Crystal record: SrSbS2Cl (C2/m)

SrSbS2Cl was derived from CaBiS2Cl (C2/m; itself a constructed crystal) by replacing Ca by Sr, then replacing Bi by Sb.

How was it computed?
Our DFT code relaxed the cell in r2SCAN, with our DFT code's soft PAW datasets, plane waves to 500 eV, Gaussian smearing of 0.02 eV. That geometry also served for G0W0@r2SCAN (VASP). A copy was also relaxed with PBEsol (our DFT code).

Computing times, on virtual CPUs of a shared AMD EPYC server
Method | k-points | One run
r2SCAN (our DFT code) | 7×7×3 | 2.3 min on 1 CPU
PBEsol (our DFT code) | 7×7×3 | 82 s on 1 CPU
SCAN+rVV10 (VASP) | 7×7×3 | not given
r2SCAN+SOC (our DFT code) | 7×7×3 | 2.4 min on 4 CPUs
HSE06 (our DFT code) | 4×4×2 | 74 s on 2 CPUs
DD-r2SCANH (our DFT code) | 4×4×2 | 1.7 min on 2 CPUs
G0W0@r2SCAN (VASP) | 4×4×2 | not given
evGW0@r2SCAN (VASP) | 3×3×1 | not given
One run is the wall time to compute the 10-atom cell from scratch, at fixed geometry with those k-points, plus any analysis of its bands, orbitals and charges, which differs between methods. One run of DD-r2SCANH (our DFT code) leaves out the run for its permittivity.

The G0W0@r2SCAN gap is rough, as its basis and k-mesh aren't fully converged. Spin-orbit coupling is left out of the properties listed below, though the crystal holds Sb. The formation energy's elemental references include the S8 molecule.

Where are the atoms?
The crystal is monoclinic (C2/m). Its primitive cell in fractional coordinates:
a, b, c = 7.321, 7.321, 10.222 Å; α, β, γ = 90.42°, 90.42°, 32.21°
S 0.1141 0.1141 0.7467
S 0.8859 0.8859 0.2533
S 0.349 0.349 0.5434
S 0.651 0.651 0.4566
Cl 0.3865 0.3865 0.8828
Cl 0.6135 0.6135 0.1172
Sr 0 0 0
Sr 0 0 0.5
Sb 0.2785 0.2785 0.3221
Sb 0.7215 0.7215 0.6779

What does the calculation predict?
Property | r2SCAN | G0W0@r2SCAN | PBEsol
Band gap (eV) | 1.70 | 2.59 | 1.49
Formation energy (eV/atom) | −1.460 | n/a | −1.303
Volume per atom (Å³) | 29.20 | n/a | 27.83
Bulk modulus (GPa) | n/a | n/a | 27
Harmonic-mean electron mass (m_e) | n/a | n/a | 0.368

In r2SCAN the gap is indirect; the valence edge is mainly S p; the conduction edge is mainly Sb p. The self-consistent evGW0@r2SCAN in the program VASP gives a band gap of 2.76 eV.

What is known of its stability?
At 0 K, r2SCAN finds a vibration that is very soft or unstable.